Relaxed structures from a DFT study of H2S adsorbed on amorphous SiO2 with 4.1 F per nm²

They can include metastable forms and reference structures, such as a clean host or a free molecule. Learned potentials proposed many of the starting structures, and made any amorphous part.

A slab (F6H8O54SSi29), relaxed in r2SCAN+rVV10 with the first 34 atoms held:
98
Lattice="12.0481 0 0 -0.1842 12.0409 0 0 0 27" pbc="T T F"
H 6.495 8.504 5
H 1.397 2.37 5.221
H 5.891 4.253 5.189
H 11.44 11.547 5.236
O 0.269 11.591 5.618
O 0.771 2.226 5.933
O 8.161 3.645 6.092
H 10.633 4.226 6.212
Si 6.606 3.958 6.436
Si 6.571 8.685 6.449
Si 0.771 0.764 6.654
O 7.192 10.182 6.744
H 2.94 4.14 6.884
Si 9.444 3.98 7.027
O 5.941 2.668 7.147
O 7.549 7.546 7.092
O 5.076 8.57 7.086
O 2.237 0.405 7.21
O 6.488 5.182 7.481
O 9.145 0.083 7.704
O 11.695 0.874 7.784
O 9.067 5.368 7.81
O 3.884 10.753 7.875
O 9.703 2.679 7.951
Si 7.654 6.183 7.968
Si 7.948 10.878 8
Si 3.326 0.06 8.346
Si 10.2 1.178 8.301
Si 4.285 9.267 8.312
O 8.806 9.659 8.647
O 2.967 8.441 8.835
O 6.863 11.426 9.101
O 5.329 9.28 9.562
O 2.308 11.819 9.685
Si 3.013 4.297 8.329
O 3.006 5.893 8.464
O 4.47 1.164 8.659
Si 5.359 2.516 8.662
O 4.383 3.749 8.986
O 1.804 3.592 9.148
O 7.31 6.453 9.52
Si 2.85 7.023 9.574
O 6.535 2.619 9.786
O 10.344 1.095 9.902
Si 9.182 9.477 10.222
O 1.403 6.8 10.281
O 11.732 3.279 10.543
O 10.662 10.017 10.498
O 4.128 7.036 10.58
Si 1.301 3.312 10.664
O 9.005 7.961 10.738
Si 7.101 11.493 10.709
O 9.046 3.183 10.751
Si 10.456 2.366 10.908
Si 4.971 8.394 10.921
Si 7.614 2.442 10.977
Si 7.662 7.079 10.959
Si 2 0.289 11.134
O 7.957 0.867 11.059
O 8.147 10.348 11.099
O 1.955 1.921 11.211
O 0.313 11.817 11.342
O 6.407 7.952 11.521
O 1.689 4.579 11.634
Si 1.167 6.122 11.738
O 5.848 11.354 11.73
Si 11.413 10.608 11.798
O 3.997 9.258 11.876
O 7.99 5.926 12.036
O 11.696 6.12 12.336
O 0.24 9.358 12.332
O 2.736 11.607 12.258
O 10.721 1.834 12.399
O 7.119 2.807 12.481
O 1.918 7.176 12.735
O 10.367 11.255 12.873
Si 3.355 10.278 12.96
S 4.438 4.291 13.172
Si 1.134 8.48 13.359
Si 5.898 11.373 13.373
Si 10.277 0.71 13.459
Si 8.547 5.668 13.512
F 9.2 4.234 13.572
Si 7.386 1.909 13.819
F 7.116 10.5 13.849
O 6.204 0.825 13.939
O 8.756 1.052 13.863
H 3.455 4.83 13.909
Si 11.299 6.498 13.882
O 9.703 6.709 13.942
O 2.273 9.491 13.885
O 4.54 10.745 13.94
H 5.334 4.451 14.158
O 0.057 7.817 14.385
F 7.382 5.743 14.552
F 11.165 0.859 14.745
F 11.707 5.297 14.812
F 7.3 2.871 15.052

A slab (F6H8O54SSi29), relaxed in r2SCAN+rVV10 with the first 34 atoms held:
98
Lattice="12.0481 0 0 -0.1842 12.0409 0 0 0 27" pbc="T T F"
H 6.495 8.504 5
H 1.397 2.37 5.221
H 5.891 4.253 5.189
H 11.44 11.547 5.236
O 0.269 11.591 5.618
O 0.771 2.226 5.933
O 8.161 3.645 6.092
H 10.633 4.226 6.212
Si 6.606 3.958 6.436
Si 6.571 8.685 6.449
Si 0.771 0.764 6.654
O 7.192 10.182 6.744
H 2.94 4.14 6.884
Si 9.444 3.98 7.027
O 5.941 2.668 7.147
O 7.549 7.546 7.092
O 5.076 8.57 7.086
O 2.237 0.405 7.21
O 6.488 5.182 7.481
O 9.145 0.083 7.704
O 11.695 0.874 7.784
O 9.067 5.368 7.81
O 3.884 10.753 7.875
O 9.703 2.679 7.951
Si 7.654 6.183 7.968
Si 7.948 10.878 8
Si 3.326 0.06 8.346
Si 10.2 1.178 8.301
Si 4.285 9.267 8.312
O 8.806 9.659 8.647
O 2.967 8.441 8.835
O 6.863 11.426 9.101
O 5.329 9.28 9.562
O 2.308 11.819 9.685
Si 3.014 4.296 8.329
O 3.011 5.891 8.47
O 4.47 1.164 8.658
Si 5.36 2.515 8.661
O 4.383 3.748 8.989
O 1.804 3.585 9.139
O 7.308 6.456 9.52
Si 2.842 7.024 9.576
O 6.54 2.621 9.779
O 10.349 1.1 9.902
Si 9.18 9.483 10.224
O 1.396 6.797 10.278
O 11.738 3.285 10.547
O 10.657 10.027 10.503
O 4.122 7.035 10.59
O 9.049 3.189 10.742
Si 1.307 3.314 10.66
O 9.005 7.965 10.738
Si 7.101 11.499 10.709
Si 10.46 2.374 10.908
Si 4.968 8.4 10.922
Si 7.618 2.447 10.971
Si 7.663 7.083 10.956
Si 2 0.291 11.134
O 7.962 0.871 11.053
O 8.139 10.347 11.099
O 1.96 1.924 11.208
O 0.312 11.822 11.347
O 6.401 7.945 11.523
O 1.717 4.584 11.615
Si 1.178 6.121 11.744
O 5.845 11.367 11.728
Si 11.403 10.62 11.807
O 3.999 9.264 11.878
O 7.984 5.926 12.031
O 2.737 11.612 12.256
O 10.715 1.846 12.401
O 11.713 6.093 12.355
O 0.22 9.369 12.352
O 7.115 2.822 12.466
H 4.519 5.049 12.622
O 1.92 7.201 12.715
O 10.352 11.273 12.873
Si 3.354 10.284 12.963
Si 1.131 8.486 13.362
Si 5.893 11.394 13.372
Si 10.259 0.727 13.461
Si 8.548 5.675 13.508
F 9.191 4.237 13.575
S 4.125 4.317 13.678
Si 7.367 1.935 13.811
O 6.185 0.849 13.93
O 8.736 1.074 13.857
Si 11.305 6.487 13.895
O 9.707 6.713 13.928
O 2.269 9.5 13.884
F 7.116 10.529 13.85
O 4.54 10.754 13.94
H 5.22 4.653 14.38
O 0.065 7.806 14.39
F 7.374 5.764 14.539
F 11.14 0.872 14.752
F 11.678 5.292 14.842
F 7.283 2.894 15.045

A slab (F6H8O54SSi29), relaxed in r2SCAN+rVV10 with the first 34 atoms held:
98
Lattice="12.0481 0 0 -0.1842 12.0409 0 0 0 27" pbc="T T F"
H 6.495 8.504 5
H 1.397 2.37 5.221
H 5.891 4.253 5.189
H 11.44 11.547 5.236
O 0.269 11.591 5.618
O 0.771 2.226 5.933
O 8.161 3.645 6.092
H 10.633 4.226 6.212
Si 6.606 3.958 6.436
Si 6.571 8.685 6.449
Si 0.771 0.764 6.654
O 7.192 10.182 6.744
H 2.94 4.14 6.884
Si 9.444 3.98 7.027
O 5.941 2.668 7.147
O 7.549 7.546 7.092
O 5.076 8.57 7.086
O 2.237 0.405 7.21
O 6.488 5.182 7.481
O 9.145 0.083 7.704
O 11.695 0.874 7.784
O 9.067 5.368 7.81
O 3.884 10.753 7.875
O 9.703 2.679 7.951
Si 7.654 6.183 7.968
Si 7.948 10.878 8
Si 3.326 0.06 8.346
Si 10.2 1.178 8.301
Si 4.285 9.267 8.312
O 8.806 9.659 8.647
O 2.967 8.441 8.835
O 6.863 11.426 9.101
O 5.329 9.28 9.562
O 2.308 11.819 9.685
Si 3.014 4.298 8.329
O 3.007 5.893 8.463
O 4.47 1.164 8.659
Si 5.359 2.516 8.662
O 4.383 3.749 8.986
O 1.805 3.593 9.149
O 7.31 6.453 9.52
Si 2.85 7.023 9.574
O 6.535 2.619 9.786
O 10.344 1.095 9.902
Si 9.182 9.477 10.222
O 1.404 6.798 10.281
O 11.732 3.279 10.543
O 10.662 10.018 10.498
O 4.129 7.035 10.579
Si 1.301 3.312 10.665
O 9.006 7.962 10.738
Si 7.101 11.493 10.709
O 9.046 3.183 10.75
Si 10.456 2.367 10.908
Si 4.971 8.394 10.921
Si 7.614 2.442 10.977
Si 7.662 7.08 10.958
Si 2.001 0.289 11.134
O 7.957 0.867 11.059
O 8.147 10.348 11.099
O 1.956 1.921 11.211
O 0.313 11.818 11.342
O 6.407 7.952 11.521
O 1.69 4.578 11.634
Si 1.169 6.122 11.739
O 5.848 11.354 11.73
Si 11.413 10.609 11.798
O 3.998 9.258 11.876
O 7.99 5.926 12.035
O 11.697 6.119 12.336
O 0.239 9.358 12.333
O 2.736 11.607 12.257
O 10.72 1.834 12.399
O 7.119 2.808 12.481
O 1.918 7.177 12.735
O 10.367 11.256 12.873
Si 3.355 10.278 12.96
S 4.424 4.284 13.206
Si 1.134 8.48 13.359
Si 5.898 11.374 13.373
Si 10.277 0.711 13.459
Si 8.547 5.667 13.511
F 9.2 4.232 13.57
Si 7.385 1.91 13.819
F 7.116 10.5 13.849
O 6.204 0.825 13.939
O 8.755 1.053 13.863
Si 11.3 6.497 13.882
O 9.703 6.708 13.942
O 2.273 9.491 13.884
O 4.54 10.746 13.94
H 3.424 4.771 13.955
H 5.312 4.437 14.2
O 0.056 7.817 14.385
F 7.381 5.742 14.549
F 11.164 0.86 14.745
F 11.708 5.297 14.812
F 7.3 2.871 15.052

A slab (F6H8O54SSi29), relaxed in r2SCAN+rVV10 with the first 34 atoms held:
98
Lattice="12.0481 0 0 -0.1842 12.0409 0 0 0 27" pbc="T T F"
H 6.495 8.504 5
H 1.397 2.37 5.221
H 5.891 4.253 5.189
H 11.44 11.547 5.236
O 0.269 11.591 5.618
O 0.771 2.226 5.933
O 8.161 3.645 6.092
H 10.633 4.226 6.212
Si 6.606 3.958 6.436
Si 6.571 8.685 6.449
Si 0.771 0.764 6.654
O 7.192 10.182 6.744
H 2.94 4.14 6.884
Si 9.444 3.98 7.027
O 5.941 2.668 7.147
O 7.549 7.546 7.092
O 5.076 8.57 7.086
O 2.237 0.405 7.21
O 6.488 5.182 7.481
O 9.145 0.083 7.704
O 11.695 0.874 7.784
O 9.067 5.368 7.81
O 3.884 10.753 7.875
O 9.703 2.679 7.951
Si 7.654 6.183 7.968
Si 7.948 10.878 8
Si 3.326 0.06 8.346
Si 10.2 1.178 8.301
Si 4.285 9.267 8.312
O 8.806 9.659 8.647
O 2.967 8.441 8.835
O 6.863 11.426 9.101
O 5.329 9.28 9.562
O 2.308 11.819 9.685
Si 3.014 4.299 8.329
O 3.018 5.894 8.469
O 4.471 1.163 8.659
Si 5.359 2.515 8.661
O 4.381 3.745 8.988
O 1.801 3.598 9.146
O 7.313 6.455 9.52
Si 2.853 7.025 9.579
O 6.536 2.622 9.783
O 10.348 1.102 9.902
Si 9.183 9.479 10.221
O 1.407 6.793 10.283
O 10.661 10.027 10.488
O 11.736 3.287 10.553
O 4.128 7.039 10.593
Si 1.306 3.319 10.666
O 9.011 7.963 10.739
Si 7.103 11.494 10.709
O 9.045 3.185 10.754
Si 10.459 2.372 10.911
Si 4.97 8.402 10.928
Si 7.612 2.444 10.977
Si 7.663 7.087 10.957
Si 1.998 0.295 11.13
O 7.957 0.87 11.054
O 8.149 10.35 11.1
O 1.963 1.927 11.207
O 0.31 11.827 11.337
O 6.413 7.967 11.512
O 1.717 4.579 11.634
Si 1.184 6.116 11.745
O 5.852 11.356 11.734
Si 11.409 10.618 11.79
O 3.981 9.284 11.852
O 7.979 5.93 12.035
O 11.715 6.101 12.349
O 0.233 9.365 12.321
O 2.73 11.623 12.263
O 10.722 1.835 12.4
O 7.1 2.811 12.474
O 1.921 7.194 12.728
O 10.362 11.258 12.868
Si 3.35 10.287 12.953
Si 1.125 8.489 13.348
Si 5.894 11.379 13.377
Si 10.267 0.711 13.455
F 9.233 4.22 13.523
Si 8.563 5.648 13.496
O 8.742 1.049 13.844
Si 7.378 1.917 13.814
O 6.19 0.835 13.937
Si 11.306 6.492 13.888
O 9.708 6.699 13.93
O 2.262 9.504 13.879
F 7.11 10.51 13.866
O 4.533 10.752 13.938
O 0.054 7.823 14.378
S 4.588 6.9 14.528
F 7.415 5.683 14.556
F 11.143 0.856 14.749
F 11.704 5.306 14.838
F 7.314 2.87 15.051
H 3.769 7.806 15.082
H 5.534 7.115 15.452
